Relaxed surfaces of Ba2MnO3 (Pnma)

Miller indices refer to the conventional cell with roughly a = 10.4 Å, b = 3.8 Å, c = 10.9 Å. A slab's termination, or an adsorbate's site, needn't be the most stable one. Unless it was free, the lattice is the bulk crystal's, which may come from another functional.

A (011) slab with H added as an adsorbate (48 Ba, 1 H, 24 Mn and 72 O atoms, net moment 1 μB), relaxed in RPBE with the first 96 atoms held:
145
Lattice="10.5602 0 0 0.0005 23.5498 0 0 0 26.2131" pbc="T T F"
Mn 7.983 5.267 6.757
Mn 7.857 11.157 6.759
Mn 7.984 17.041 6.757
Mn 7.857 22.932 6.759
O 9.878 5.532 6.861
O 5.963 11.423 6.864
O 9.878 17.307 6.861
O 5.963 23.198 6.864
O 9.245 0.602 7.1
O 6.599 6.491 7.102
O 9.246 12.377 7.1
O 6.599 18.266 7.102
Ba 3.634 0.553 7.171
Ba 1.646 6.438 7.17
Ba 3.634 12.328 7.171
Ba 1.646 18.213 7.17
Ba 10.259 3.036 7.716
Ba 5.581 8.925 7.717
Ba 10.26 14.811 7.716
Ba 5.581 20.7 7.717
O 7.742 3.773 8.356
O 2.291 4.403 8.411
O 8.098 9.661 8.358
O 2.992 10.29 8.413
O 7.742 15.548 8.356
O 2.291 16.178 8.411
O 8.099 21.436 8.358
O 2.992 22.065 8.413
Ba 5.174 4.989 8.569
Ba 0.108 10.875 8.569
Ba 5.174 16.764 8.569
Ba 0.108 22.65 8.569
Ba 6.914 1.201 9.112
O 4.448 1.933 9.128
Ba 8.926 7.088 9.108
O 0.834 7.819 9.127
Ba 6.914 12.975 9.112
O 4.449 13.708 9.128
Ba 8.926 18.863 9.108
O 0.834 19.594 9.127
O 1.256 1.436 9.185
O 4.027 7.326 9.187
O 1.257 13.211 9.185
O 4.027 19.1 9.187
Mn 2.671 2.81 9.623
Mn 2.611 8.697 9.624
Mn 2.671 14.585 9.623
Mn 2.611 20.472 9.624
Mn 7.982 4.098 10.371
Mn 7.86 9.984 10.372
Mn 7.982 15.873 10.371
Mn 7.86 21.758 10.372
O 9.81 4.889 10.597
O 6.032 10.776 10.599
O 9.81 16.664 10.597
O 6.032 22.55 10.599
O 6.627 5.564 10.75
O 9.214 11.45 10.75
O 6.628 17.338 10.75
O 9.215 23.225 10.75
Ba 1.706 5.722 10.859
Ba 3.574 11.61 10.859
Ba 1.707 17.497 10.859
Ba 3.574 23.385 10.859
Ba 10.466 1.987 11.425
Ba 5.375 7.875 11.427
Ba 10.466 13.762 11.425
Ba 5.375 19.649 11.427
O 2.46 3.132 11.744
O 2.821 9.021 11.748
O 2.46 14.907 11.744
O 2.821 20.796 11.748
O 7.739 2.754 11.965
O 8.1 8.643 11.969
O 7.74 14.529 11.965
O 8.101 20.418 11.969
Ba 5.185 3.9 12.286
Ba 0.094 9.788 12.288
Ba 5.186 15.675 12.286
Ba 0.095 21.563 12.288
Ba 6.987 0.165 12.854
Ba 8.854 6.053 12.854
Ba 6.987 11.939 12.854
Ba 8.854 17.827 12.854
O 1.346 0.325 12.963
O 3.933 6.211 12.964
O 1.346 12.1 12.963
O 3.933 17.986 12.964
O 4.528 0.999 13.114
O 0.751 6.886 13.116
O 4.529 12.774 13.114
O 0.751 18.66 13.116
Mn 2.701 1.791 13.342
Mn 2.578 7.677 13.343
Mn 2.701 13.566 13.342
Mn 2.578 19.451 13.343
Mn 7.949 3.083 14.094
Mn 7.896 8.965 14.1
Mn 7.953 14.854 14.088
Mn 7.891 20.74 14.089
O 6.527 4.45 14.537
O 9.314 10.335 14.536
O 6.538 16.23 14.521
O 9.302 22.12 14.527
O 9.723 3.961 14.593
Ba 1.652 4.701 14.582
O 6.108 9.832 14.591
Ba 3.646 10.572 14.603
O 9.728 15.731 14.588
Ba 1.635 16.465 14.607
O 6.113 21.611 14.587
Ba 3.647 22.345 14.601
Ba 10.452 0.902 15.145
Ba 10.448 12.677 15.138
Ba 5.392 18.567 15.144
Ba 5.377 6.803 15.153
O 7.557 1.486 15.298
O 8.259 7.365 15.305
O 7.574 13.259 15.297
O 8.273 19.149 15.303
O 2.466 2.108 15.355
O 2.801 7.925 15.367
O 2.467 13.91 15.353
O 2.819 19.779 15.355
Ba 4.982 2.831 15.987
Ba 0.323 8.77 16.043
Ba 4.995 14.641 16.001
Ba 0.299 20.516 15.998
Ba 8.92 5.348 16.54
Ba 6.919 11.224 16.549
Ba 8.92 17.116 16.547
Ba 6.929 22.991 16.543
O 3.881 5.309 16.553
O 1.343 11.183 16.581
O 3.975 17.073 16.623
O 1.314 22.95 16.614
O 4.602 0.351 16.842
O 0.714 6.273 16.82
O 4.606 12.143 16.83
Mn 2.704 0.622 16.946
Mn 2.711 12.43 16.928
O 0.685 18.022 16.851
Mn 2.56 6.509 17.001
Mn 2.581 18.293 16.953
H 2.777 6.784 18.58

A (011) slab with H added as an adsorbate (48 Ba, 1 H, 24 Mn and 72 O atoms, net moment 1 μB), relaxed in RPBE with the first 96 atoms held:
145
Lattice="10.5602 0 0 0.0005 23.5498 0 0 0 26.2131" pbc="T T F"
Mn 7.983 5.267 6.757
Mn 7.857 11.157 6.759
Mn 7.984 17.041 6.757
Mn 7.857 22.932 6.759
O 9.878 5.532 6.861
O 5.963 11.423 6.864
O 9.878 17.307 6.861
O 5.963 23.198 6.864
O 9.245 0.602 7.1
O 6.599 6.491 7.102
O 9.246 12.377 7.1
O 6.599 18.266 7.102
Ba 3.634 0.553 7.171
Ba 1.646 6.438 7.17
Ba 3.634 12.328 7.171
Ba 1.646 18.213 7.17
Ba 10.259 3.036 7.716
Ba 5.581 8.925 7.717
Ba 10.26 14.811 7.716
Ba 5.581 20.7 7.717
O 7.742 3.773 8.356
O 2.291 4.403 8.411
O 8.098 9.661 8.358
O 2.992 10.29 8.413
O 7.742 15.548 8.356
O 2.291 16.178 8.411
O 8.099 21.436 8.358
O 2.992 22.065 8.413
Ba 5.174 4.989 8.569
Ba 0.108 10.875 8.569
Ba 5.174 16.764 8.569
Ba 0.108 22.65 8.569
Ba 6.914 1.201 9.112
O 4.448 1.933 9.128
Ba 8.926 7.088 9.108
O 0.834 7.819 9.127
Ba 6.914 12.975 9.112
O 4.449 13.708 9.128
Ba 8.926 18.863 9.108
O 0.834 19.594 9.127
O 1.256 1.436 9.185
O 4.027 7.326 9.187
O 1.257 13.211 9.185
O 4.027 19.1 9.187
Mn 2.671 2.81 9.623
Mn 2.611 8.697 9.624
Mn 2.671 14.585 9.623
Mn 2.611 20.472 9.624
Mn 7.982 4.098 10.371
Mn 7.86 9.984 10.372
Mn 7.982 15.873 10.371
Mn 7.86 21.758 10.372
O 9.81 4.889 10.597
O 6.032 10.776 10.599
O 9.81 16.664 10.597
O 6.032 22.55 10.599
O 6.627 5.564 10.75
O 9.214 11.45 10.75
O 6.628 17.338 10.75
O 9.215 23.225 10.75
Ba 1.706 5.722 10.859
Ba 3.574 11.61 10.859
Ba 1.707 17.497 10.859
Ba 3.574 23.385 10.859
Ba 10.466 1.987 11.425
Ba 5.375 7.875 11.427
Ba 10.466 13.762 11.425
Ba 5.375 19.649 11.427
O 2.46 3.132 11.744
O 2.821 9.021 11.748
O 2.46 14.907 11.744
O 2.821 20.796 11.748
O 7.739 2.754 11.965
O 8.1 8.643 11.969
O 7.74 14.529 11.965
O 8.101 20.418 11.969
Ba 5.185 3.9 12.286
Ba 0.094 9.788 12.288
Ba 5.186 15.675 12.286
Ba 0.095 21.563 12.288
Ba 6.987 0.165 12.854
Ba 8.854 6.053 12.854
Ba 6.987 11.939 12.854
Ba 8.854 17.827 12.854
O 1.346 0.325 12.963
O 3.933 6.211 12.964
O 1.346 12.1 12.963
O 3.933 17.986 12.964
O 4.528 0.999 13.114
O 0.751 6.886 13.116
O 4.529 12.774 13.114
O 0.751 18.66 13.116
Mn 2.701 1.791 13.342
Mn 2.578 7.677 13.343
Mn 2.701 13.566 13.342
Mn 2.578 19.451 13.343
Mn 7.978 3.098 14.065
Mn 7.896 8.983 14.078
Mn 7.945 14.85 14.08
Mn 7.892 20.751 14.12
O 9.799 3.87 14.535
O 6.575 4.478 14.524
O 9.288 10.387 14.507
O 6.555 16.252 14.523
Ba 3.646 22.263 14.501
O 6.105 9.856 14.578
Ba 3.631 10.583 14.601
O 9.73 15.72 14.58
Ba 1.639 16.433 14.597
O 6.12 21.623 14.637
O 9.344 22.091 14.552
Ba 1.664 4.764 14.654
Ba 10.396 0.948 15.127
Ba 5.443 6.868 15.119
Ba 10.443 12.681 15.146
O 7.674 1.42 15.184
Ba 5.397 18.549 15.155
O 8.275 7.42 15.286
O 2.825 8.083 15.333
O 7.543 13.284 15.311
O 2.465 13.902 15.348
O 8.326 19.142 15.3
O 2.812 19.77 15.348
O 2.405 2.185 15.396
Ba 0.281 20.429 15.939
Ba 0.254 8.748 16
Ba 4.989 14.6 15.987
Ba 5.385 3.259 16.512
Ba 6.919 11.213 16.542
Ba 8.902 17.068 16.536
O 1.59 23.131 16.462
Ba 6.917 23.13 16.545
Mn 2.854 0.867 16.581
Ba 8.956 5.304 16.605
O 4.009 5.428 16.614
O 1.287 11.205 16.637
O 3.976 17.066 16.626
O 0.756 6.303 16.833
O 0.679 17.998 16.839
O 4.629 0.662 16.896
O 4.592 12.137 16.857
Mn 2.627 6.659 16.952
Mn 2.697 12.393 16.971
Mn 2.571 18.255 16.965
H 7.34 3.856 18.096

A (011) slab (48 Ba, 24 Mn and 72 O atoms), relaxed in RPBE with the first 96 atoms held:
144
Lattice="10.5602 0 0 0.0005 23.5498 0 0 0 26.2131" pbc="T T F"
Mn 7.983 5.267 6.757
Mn 7.857 11.157 6.759
Mn 7.984 17.041 6.757
Mn 7.857 22.932 6.759
O 9.878 5.532 6.861
O 5.963 11.423 6.864
O 9.878 17.307 6.861
O 5.963 23.198 6.864
O 9.245 0.602 7.1
O 6.599 6.491 7.102
O 9.246 12.377 7.1
O 6.599 18.266 7.102
Ba 3.634 0.553 7.171
Ba 1.646 6.438 7.17
Ba 3.634 12.328 7.171
Ba 1.646 18.213 7.17
Ba 10.259 3.036 7.716
Ba 5.581 8.925 7.717
Ba 10.26 14.811 7.716
Ba 5.581 20.7 7.717
O 7.742 3.773 8.356
O 2.291 4.403 8.411
O 8.098 9.661 8.358
O 2.992 10.29 8.413
O 7.742 15.548 8.356
O 2.291 16.178 8.411
O 8.099 21.436 8.358
O 2.992 22.065 8.413
Ba 5.174 4.989 8.569
Ba 0.108 10.875 8.569
Ba 5.174 16.764 8.569
Ba 0.108 22.65 8.569
Ba 6.914 1.201 9.112
O 4.448 1.933 9.128
Ba 8.926 7.088 9.108
O 0.834 7.819 9.127
Ba 6.914 12.975 9.112
O 4.449 13.708 9.128
Ba 8.926 18.863 9.108
O 0.834 19.594 9.127
O 1.256 1.436 9.185
O 4.027 7.326 9.187
O 1.257 13.211 9.185
O 4.027 19.1 9.187
Mn 2.671 2.81 9.623
Mn 2.611 8.697 9.624
Mn 2.671 14.585 9.623
Mn 2.611 20.472 9.624
Mn 7.982 4.098 10.371
Mn 7.86 9.984 10.372
Mn 7.982 15.873 10.371
Mn 7.86 21.758 10.372
O 9.81 4.889 10.597
O 6.032 10.776 10.599
O 9.81 16.664 10.597
O 6.032 22.55 10.599
O 6.627 5.564 10.75
O 9.214 11.45 10.75
O 6.628 17.338 10.75
O 9.215 23.225 10.75
Ba 1.706 5.722 10.859
Ba 3.574 11.61 10.859
Ba 1.707 17.497 10.859
Ba 3.574 23.385 10.859
Ba 10.466 1.987 11.425
Ba 5.375 7.875 11.427
Ba 10.466 13.762 11.425
Ba 5.375 19.649 11.427
O 2.46 3.132 11.744
O 2.821 9.021 11.748
O 2.46 14.907 11.744
O 2.821 20.796 11.748
O 7.739 2.754 11.965
O 8.1 8.643 11.969
O 7.74 14.529 11.965
O 8.101 20.418 11.969
Ba 5.185 3.9 12.286
Ba 0.094 9.788 12.288
Ba 5.186 15.675 12.286
Ba 0.095 21.563 12.288
Ba 6.987 0.165 12.854
Ba 8.854 6.053 12.854
Ba 6.987 11.939 12.854
Ba 8.854 17.827 12.854
O 1.346 0.325 12.963
O 3.933 6.211 12.964
O 1.346 12.1 12.963
O 3.933 17.986 12.964
O 4.528 0.999 13.114
O 0.751 6.886 13.116
O 4.529 12.774 13.114
O 0.751 18.66 13.116
Mn 2.701 1.791 13.342
Mn 2.578 7.677 13.343
Mn 2.701 13.566 13.342
Mn 2.578 19.451 13.343
Mn 7.95 3.079 14.089
Mn 7.889 8.965 14.089
Mn 7.951 14.853 14.089
Mn 7.889 20.739 14.089
O 6.533 4.451 14.523
O 9.302 10.343 14.526
O 6.533 16.225 14.524
O 9.304 22.115 14.526
O 9.724 3.956 14.592
Ba 1.635 4.687 14.607
O 6.112 9.84 14.588
Ba 3.648 10.572 14.603
O 9.726 15.729 14.59
Ba 1.634 16.459 14.607
O 6.112 21.614 14.587
Ba 3.647 22.346 14.602
Ba 10.449 0.9 15.144
Ba 5.389 6.785 15.145
Ba 10.45 12.673 15.145
Ba 5.389 18.559 15.146
O 7.569 1.484 15.299
O 8.266 7.372 15.301
O 7.566 13.259 15.298
O 8.268 19.145 15.301
O 2.462 2.115 15.355
O 2.816 8.006 15.355
O 2.462 13.885 15.357
O 2.818 19.778 15.357
Ba 4.983 2.85 15.995
Ba 0.298 8.744 15.999
Ba 4.982 14.623 15.997
Ba 0.298 20.517 15.999
Ba 8.916 5.339 16.546
Ba 6.925 11.222 16.543
Ba 8.915 17.114 16.546
Ba 6.925 22.998 16.543
O 3.96 5.288 16.614
O 1.31 11.176 16.621
O 3.96 17.062 16.614
O 1.313 22.954 16.617
O 4.599 0.357 16.849
Mn 2.703 0.627 16.946
O 0.68 6.249 16.853
O 4.598 12.129 16.851
Mn 2.702 12.399 16.949
O 0.679 18.023 16.853
Mn 2.576 6.519 16.95
Mn 2.575 18.291 16.95
